Relaxed surfaces of PSi15C16 (I-43m)

Miller indices refer to the conventional cell with roughly a = 8.7 Å. A slab's termination, or an adsorbate's site, needn't be the most stable one. Unless it was free, the lattice is the bulk crystal's, which may come from another functional.

A (110) slab (32 C, 2 P and 30 Si atoms), relaxed in r2SCAN with the first 32 atoms held:
64
Lattice="7.5257 0 0 -2.5086 7.0953 0 0 0 24.5225" pbc="T T F"
Si 0.01 0.014 9.93
C 1.882 0.008 9.927
C -0.62 1.777 9.927
Si 5.017 1.774 9.932
Si 2.519 3.562 9.935
C 4.391 3.555 9.938
Si 0 5.321 9.932
C 1.888 5.325 9.938
Si 2.501 0.895 11.455
C 4.381 0.885 11.472
Si 0.01 2.656 11.455
C 1.882 2.662 11.459
C -0.626 4.426 11.472
Si 5.027 4.425 11.479
Si 2.496 6.215 11.479
C 4.41 6.237 11.518
P 0 0 13.005
C 1.821 0 13.005
C -0.607 1.717 13.005
Si 5.005 1.761 13.005
Si 2.509 3.548 13.005
C 4.397 3.541 13.005
Si -0.008 5.306 13.005
C 1.873 5.326 13.005
C 4.381 0.885 14.537
C -0.626 4.426 14.537
Si 5.027 4.425 14.53
Si 2.496 6.215 14.53
C 4.41 6.237 14.492
Si 2.501 0.895 14.554
Si 0.01 2.656 14.554
C 1.882 2.662 14.55
C 6.875 1.758 6.86
C 4.298 3.508 6.916
P 2.546 3.6 6.91
C 1.875 5.221 6.916
C -0.634 7.068 6.86
Si 0.131 0.186 7.089
Si 5.122 1.951 7.083
Si 0.132 5.479 7.083
Si 2.508 0.889 8.321
Si 0.002 2.661 8.321
Si 5.005 4.426 8.339
Si 2.505 6.194 8.339
C 4.378 0.859 8.384
C 1.885 2.665 8.393
C -0.649 4.414 8.384
C 4.377 6.19 8.392
Si 5.003 1.766 16.145
C 6.879 1.755 16.092
C 4.374 3.535 16.084
Si -0.003 5.306 16.145
C 1.875 5.302 16.084
C -0.639 7.071 16.092
Si 0.003 0.005 16.15
Si 2.501 3.537 16.15
Si 2.633 1.061 17.39
Si 0.123 2.836 17.39
Si 5.148 4.613 17.374
Si 2.633 6.391 17.374
C 4.374 0.868 17.624
C 1.863 2.635 17.627
C -0.64 4.413 17.624
C 4.375 6.188 17.598

A (110) slab (32 C, 2 P and 30 Si atoms), relaxed in r2SCAN with the first 32 atoms held:
64
Lattice="7.5257 0 0 -2.5086 7.0953 0 0 0 24.4925" pbc="T T F"
Si 2.519 0.878 9.935
C 4.391 0.878 9.942
Si -0.012 2.667 9.935
C 1.902 2.689 9.897
C -0.636 4.432 9.942
Si 5.009 4.442 9.959
Si 2.519 6.204 9.959
C 4.391 6.21 9.955
Si 0.01 0.014 11.479
C 1.882 0.008 11.476
C -0.62 1.777 11.476
Si 5.017 1.774 11.482
Si 2.519 3.562 11.485
C 4.391 3.555 11.488
Si 0 5.321 11.482
C 1.888 5.325 11.488
Si 2.501 0.895 13.005
C 4.381 0.885 13.022
Si 0.01 2.656 13.005
C 1.882 2.662 13.009
C -0.626 4.426 13.022
Si 5.027 4.425 13.029
Si 2.496 6.215 13.029
C 4.41 6.237 13.067
P 0 0 14.554
C 1.821 0 14.554
C -0.607 1.717 14.554
Si 5.005 1.761 14.554
Si 2.509 3.548 14.554
C 4.397 3.541 14.554
Si -0.008 5.306 14.554
C 1.873 5.326 14.554
C 4.371 6.182 6.849
C 4.364 0.835 6.863
C -0.667 4.393 6.863
C 1.889 2.671 6.971
Si 2.636 1.043 7.111
Si 0.104 2.833 7.111
Si 5.12 4.606 7.091
Si 2.636 6.363 7.091
Si 4.991 1.734 8.339
Si -0.029 5.284 8.339
Si 4.997 7.067 8.34
C 6.872 1.747 8.398
P 2.493 3.526 8.359
C 4.314 3.522 8.405
C 1.883 5.241 8.405
C -0.644 7.061 8.398
C 4.397 6.219 16.029
C 4.36 0.867 16.096
C 1.866 2.639 16.106
C -0.635 4.4 16.096
Si 5.018 4.416 16.143
Si 2.491 6.203 16.143
Si 2.483 0.874 16.185
Si -0.004 2.632 16.185
Si 0.124 0.175 17.417
Si 5.133 1.961 17.393
Si 2.642 3.736 17.389
Si 0.138 5.493 17.393
C 6.867 1.74 17.65
C 4.381 3.549 17.629
C 1.886 5.313 17.629
C -0.648 7.054 17.65

A (111) slab (80 C, 5 P and 75 Si atoms), relaxed in r2SCAN with the first 49 atoms held:
160
Lattice="12.2894 0 0 6.1447 10.6429 0 0 0 24.4517" pbc="T T F"
Si 6.145 1.758 10.048
Si 12.289 1.761 10.044
Si 4.595 4.442 10.048
Si 7.694 4.442 10.048
Si 7.67 9.762 10.044
Si 16.909 9.762 10.044
Si 3.072 1.774 10.056
Si 9.217 1.774 10.056
Si 10.764 4.425 10.066
Si 13.815 4.425 10.066
Si 6.145 7.095 10.056
Si 9.214 7.109 10.066
P 12.289 7.095 10.056
Si 15.364 7.109 10.066
Si 10.74 9.751 10.066
Si 13.839 9.751 10.066
C 3.078 1.777 11.944
C 6.145 1.778 11.929
C 9.211 1.777 11.944
C 4.612 4.432 11.929
C 7.677 4.432 11.929
C 10.757 4.426 11.938
C 13.822 4.426 11.938
C 6.145 7.089 11.944
C 9.211 7.103 11.938
C 12.289 7.095 11.877
C 15.368 7.103 11.938
C 10.744 9.757 11.938
C 13.835 9.757 11.938
C 12.289 1.717 11.958
C 7.632 9.784 11.958
C 16.947 9.784 11.958
P 0 0 12.565
Si 3.075 0.014 12.575
Si 6.145 0 12.565
Si 9.214 0.014 12.575
Si 1.55 2.656 12.575
Si 4.619 2.667 12.552
Si 7.67 2.667 12.552
Si 10.74 2.656 12.575
Si 3.072 5.321 12.565
Si 6.145 5.309 12.552
Si 9.217 5.321 12.565
Si 12.289 5.306 12.557
Si 4.619 7.973 12.575
Si 7.67 7.973 12.575
Si 10.74 7.99 12.557
Si 13.839 7.99 12.557
C 0 0 14.386
C 0 0 7.114
C 3.082 0.013 7.11
C 9.208 0.013 7.11
C 1.553 2.662 7.11
C 4.688 2.706 7.103
C 7.602 2.706 7.103
C 10.737 2.662 7.11
C 6.145 5.23 7.103
C 9.226 5.327 7.087
C 12.289 5.314 7.095
C 15.352 5.327 7.087
C 4.615 7.967 7.11
C 7.674 7.967 7.11
C 10.747 7.986 7.095
C 13.832 7.986 7.095
C 12.289 10.632 7.087
Si 4.633 0.907 7.439
Si 7.656 0.907 7.439
Si 3.102 3.559 7.439
Si 9.187 3.559 7.439
Si 4.614 6.177 7.439
Si 7.676 6.177 7.439
Si 1.538 0.888 7.487
Si 10.751 0.888 7.487
Si 12.289 3.548 7.486
Si 10.757 6.211 7.458
Si 13.821 6.211 7.458
Si 6.145 8.867 7.487
Si 9.217 8.869 7.486
Si 12.289 8.864 7.458
Si 15.362 8.869 7.486
P 6.145 3.548 7.571
C 6.145 3.548 9.447
C 1.537 0.887 9.477
C 4.609 0.875 9.459
C 7.681 0.875 9.459
C 10.753 0.887 9.477
C 12.289 3.538 9.487
C 3.062 3.554 9.459
C 9.228 3.554 9.459
C 4.598 6.214 9.459
C 7.692 6.214 9.459
C 10.809 6.24 9.497
C 13.77 6.24 9.497
C 12.289 8.805 9.497
C 6.145 8.869 9.477
C 9.208 8.874 9.487
C 15.37 8.874 9.487
C 3.079 0.004 14.463
C 6.145 0.004 14.479
C 9.211 0.004 14.463
C 1.543 2.664 14.463
C 4.658 2.689 14.464
C 7.632 2.689 14.464
C 10.747 2.664 14.463
C 3.076 5.32 14.479
C 6.145 5.265 14.464
C 9.214 5.32 14.479
C 12.289 5.324 14.452
C 4.609 7.975 14.463
C 7.68 7.975 14.463
C 10.756 7.981 14.452
C 13.823 7.981 14.452
Si 1.544 0.891 15.083
Si 4.618 0.888 15.11
Si 7.671 0.888 15.11
Si 10.745 0.891 15.083
P 6.145 3.548 15.066
Si 12.289 3.545 15.095
Si 3.078 3.555 15.11
Si 9.211 3.555 15.11
Si 4.605 6.199 15.11
Si 7.684 6.199 15.11
Si 10.76 6.212 15.063
Si 13.819 6.212 15.063
Si 6.145 8.86 15.083
Si 9.214 8.871 15.095
Si 12.289 8.861 15.063
Si 15.364 8.871 15.095
C 6.145 3.548 16.799
C 1.514 0.874 16.96
C 10.775 0.874 16.96
C 12.289 3.523 17.04
C 10.809 6.241 16.99
C 13.77 6.241 16.99
C 12.289 8.804 16.99
C 6.145 8.894 16.96
C 9.196 8.882 17.04
C 15.383 8.882 17.04
C 4.636 0.9 17.051
C 7.653 0.9 17.051
C 3.098 3.565 17.051
C 9.192 3.565 17.051
C 4.606 6.178 17.051
C 7.683 6.178 17.051
Si 3.052 1.762 17.245
Si 9.237 1.762 17.245
Si 6.145 7.118 17.245
Si 10.756 4.433 17.394
Si 13.823 4.433 17.394
Si 9.217 7.098 17.394
Si 15.362 7.098 17.394
Si 10.751 9.754 17.394
Si 13.828 9.754 17.394
Si 12.289 1.71 17.799
Si 6.145 1.922 17.807
Si 4.737 4.36 17.807
Si 7.552 4.36 17.807
P 12.289 7.095 17.804
Si 7.626 9.788 17.799
Si 16.953 9.788 17.799

A (211) slab (48 C, 3 P and 45 Si atoms), relaxed in r2SCAN with the first 32 atoms held:
96
Lattice="7.5257 0 0 0 12.2894 0 0 0 23.5407" pbc="T T F"
Si 7.518 0 10.449
C 1.902 6.145 10.408
C 1.873 0 10.469
Si 0 3.072 10.465
C 1.888 3.067 10.468
Si 7.514 6.145 10.452
Si 0 9.217 10.465
C 1.888 9.223 10.468
Si 2.519 4.595 11.347
Si 2.519 7.694 11.347
Si 2.496 1.525 11.358
C 4.41 1.487 11.38
C 4.391 4.599 11.353
C 4.391 7.69 11.353
Si 2.496 10.764 11.358
C 4.41 10.802 11.38
P 5.017 0 12.238
C 6.838 0 12.238
C 6.899 3.078 12.246
Si 5.017 6.145 12.238
C 6.905 6.145 12.232
C 6.899 9.211 12.246
Si 5.027 3.075 12.252
Si 5.027 9.214 12.252
C 1.873 1.532 13.123
Si 7.518 1.55 13.133
Si 0.01 4.619 13.116
C 1.882 4.612 13.116
Si 0.01 7.67 13.116
C 1.882 7.677 13.116
Si 7.518 10.74 13.133
C 1.873 10.757 13.123
Si 4.905 6.145 6.939
Si 5.112 0 7
C 6.887 0 7.043
Si 5.119 2.571 7.014
C 6.812 3.046 7.036
C 6.812 9.243 7.036
Si 5.119 9.719 7.014
C 6.649 6.145 7.232
Si 0.089 1.53 7.653
Si 7.519 4.579 7.738
Si 7.519 7.711 7.738
Si 0.089 10.759 7.653
C 1.873 1.551 7.902
C 1.832 4.672 7.883
C 1.832 7.617 7.883
C 1.873 10.739 7.902
Si 2.494 0 8.626
Si 2.484 3.104 8.61
P 2.407 6.145 8.602
Si 2.484 9.185 8.61
C 4.355 3.066 8.68
C 4.25 6.145 8.715
C 4.355 9.224 8.68
C 4.368 0 8.756
Si 5.044 1.525 9.57
C 6.908 1.54 9.595
Si 5.007 4.586 9.551
C 6.87 4.617 9.591
Si 5.007 7.704 9.551
C 6.87 7.672 9.591
C 6.908 10.749 9.595
Si 5.044 10.765 9.57
C 4.43 0 13.887
C 4.394 6.145 13.93
Si 2.514 0 13.995
Si 2.512 3.089 14.026
Si 2.515 6.145 14.005
Si 2.512 9.2 14.026
C 4.387 3.078 14.105
C 4.387 9.211 14.105
Si 5.006 1.499 14.924
C 6.872 1.585 14.926
C 6.907 4.647 14.892
Si 5.03 4.682 14.93
Si 5.03 7.608 14.93
C 6.907 7.643 14.892
C 6.872 10.705 14.926
Si 5.006 10.79 14.924
Si 7.457 0 15.513
C 1.619 6.145 15.835
C 1.644 0 15.938
C 1.912 3.085 15.879
P 7.35 6.145 15.917
C 1.912 9.204 15.879
Si 7.44 3.132 15.962
Si 7.44 9.157 15.962
C 4.229 0.745 16.43
Si 2.597 1.47 16.428
Si 2.577 4.713 16.435
Si 2.577 7.576 16.435
Si 2.597 10.819 16.428
C 4.229 11.544 16.43
C 4.223 5.408 16.462
C 4.223 6.881 16.462

A (411) slab (80 C, 5 P and 75 Si atoms), relaxed in r2SCAN with the first 64 atoms held:
160
Lattice="12.2894 0 0 -6.1447 13.0349 0 0 0 23.4818" pbc="T T F"
Si 4.619 2.16 9.942
Si 7.67 2.16 9.942
C 0 5.396 9.9
Si 1.55 2.182 9.954
Si 10.74 2.182 9.954
C 3.078 5.425 9.954
C 6.145 5.441 9.951
C 9.211 5.425 9.954
C 1.532 0.37 10.456
C 4.612 0.359 10.453
C 7.677 0.359 10.453
C 10.757 0.37 10.456
Si -3.07 10.132 10.477
Si 0 10.138 10.461
Si 3.07 10.132 10.477
P 6.145 10.138 10.461
Si -1.55 5.058 10.971
Si 1.55 5.058 10.971
Si 4.619 5.083 10.976
Si 7.67 5.083 10.976
C -3.067 8.329 10.98
C 0 8.319 10.968
C 3.067 8.329 10.98
C 6.145 8.386 10.956
Si 0 0.008 11.47
Si 3.072 0 11.485
Si 6.145 0.003 11.468
Si 9.217 0 11.485
C 4.658 3.247 11.518
C 7.632 3.247 11.518
C 1.546 3.258 11.486
C 10.744 3.258 11.486
C 6.145 11.19 11.948
Si -1.525 7.954 11.991
Si 1.525 7.954 11.991
Si 4.595 7.975 12.002
Si 7.694 7.975 12.002
C -3.067 11.219 12.002
C 0 11.234 11.999
C 3.067 11.219 12.002
Si 0 2.897 12.509
Si 3.07 2.891 12.525
P 6.145 2.897 12.509
Si 9.22 2.891 12.525
C -1.532 6.152 12.501
C 1.532 6.152 12.501
C 4.612 6.163 12.505
C 7.677 6.163 12.505
C 0 1.078 13.017
C 3.067 1.088 13.029
C 6.145 1.144 13.005
C 9.223 1.088 13.029
Si -4.595 10.851 13.019
Si -1.525 10.876 13.024
Si 1.525 10.876 13.024
Si 4.595 10.851 13.019
Si 0 5.797 13.516
Si 3.072 5.793 13.533
Si 6.145 5.802 13.518
Si 9.217 5.793 13.533
C 4.599 9.052 13.535
C 7.69 9.052 13.535
C -1.487 9.04 13.566
C 1.487 9.04 13.566
Si -1.585 6.458 6.902
Si 1.586 6.46 6.91
Si 4.038 6.431 7.011
Si 8.252 6.435 7.011
C 6.155 10.746 7.322
Si -0.343 1.148 7.398
Si 5.805 1.093 7.441
C -3.088 10.734 7.369
C 0.012 10.742 7.352
C 3.077 10.728 7.364
Si 3.42 1.074 7.462
Si 9.57 1.093 7.455
C -1.459 4.744 7.523
C 1.456 4.75 7.525
C 4.573 4.814 7.452
C 7.715 4.822 7.456
Si -1.533 9.778 7.821
Si 4.617 9.787 7.805
Si 1.54 9.76 7.887
Si 7.675 9.771 7.861
C -3.126 12.139 7.876
C 0.047 12.146 7.852
C 3.061 12.141 7.883
C 6.172 12.155 7.861
C 4.6 7.824 8.205
C 7.693 7.818 8.223
P 0 4.321 8.347
Si 3.035 4.26 8.306
Si 9.249 4.262 8.31
Si 6.145 4.36 8.296
C -1.516 7.829 8.291
C 1.517 7.819 8.308
C 3.079 2.419 8.894
C 9.211 2.425 8.897
C -0.006 2.518 8.902
C 6.141 2.467 8.874
Si 1.547 12.24 8.972
Si -4.629 12.254 8.974
Si -1.532 12.28 8.952
Si 4.63 12.291 8.953
Si -0.003 7.33 9.337
Si 6.143 7.306 9.27
Si -3.036 7.315 9.361
Si 3.042 7.313 9.363
C -4.659 10.491 9.607
C -1.543 10.521 9.557
C 1.544 10.512 9.591
C 4.659 10.496 9.584
Si 1.527 0.786 13.998
Si 7.698 0.798 14.025
C -0.004 3.942 13.991
C 6.141 3.886 13.952
Si 4.583 0.7 14.088
Si 10.757 0.692 14.051
C 3.069 3.977 14.169
C 9.217 3.979 14.167
C -4.62 12.07 14.409
C 1.521 12.076 14.429
P 0.071 8.825 14.597
Si 6.201 8.842 14.613
C -1.552 11.879 14.597
C 4.612 11.879 14.591
Si -3.154 8.737 14.675
Si 3.002 8.737 14.652
Si -1.463 3.535 15.146
Si 4.66 3.519 15.149
Si 7.623 3.535 15.148
Si 1.452 3.554 15.149
C 0.005 7.144 15.105
C 6.144 7.098 15.105
C -3.084 6.871 15.165
C 3.07 6.874 15.163
C 1.486 1.726 15.603
C 7.7 1.735 15.642
C 10.793 1.685 15.625
Si -3.181 11.793 15.597
Si 0.069 11.767 15.562
Si 2.969 11.763 15.59
Si 6.234 11.849 15.578
C 4.592 1.701 15.678
Si 4.698 6.336 15.891
Si 7.581 6.323 15.889
Si -1.459 6.397 15.94
Si 1.452 6.372 15.924
C -3.931 10.036 15.917
C 0.788 10.02 15.873
C 2.203 10.001 15.875
C 6.97 10.073 15.917
C 6.876 4.748 16.339
C -0.75 4.81 16.334
C 0.732 4.803 16.349
C 5.393 4.75 16.333
Si 6.168 1.005 16.491
Si 9.24 1.04 16.617
P 0.017 1.067 16.598
Si 3 1.055 16.609
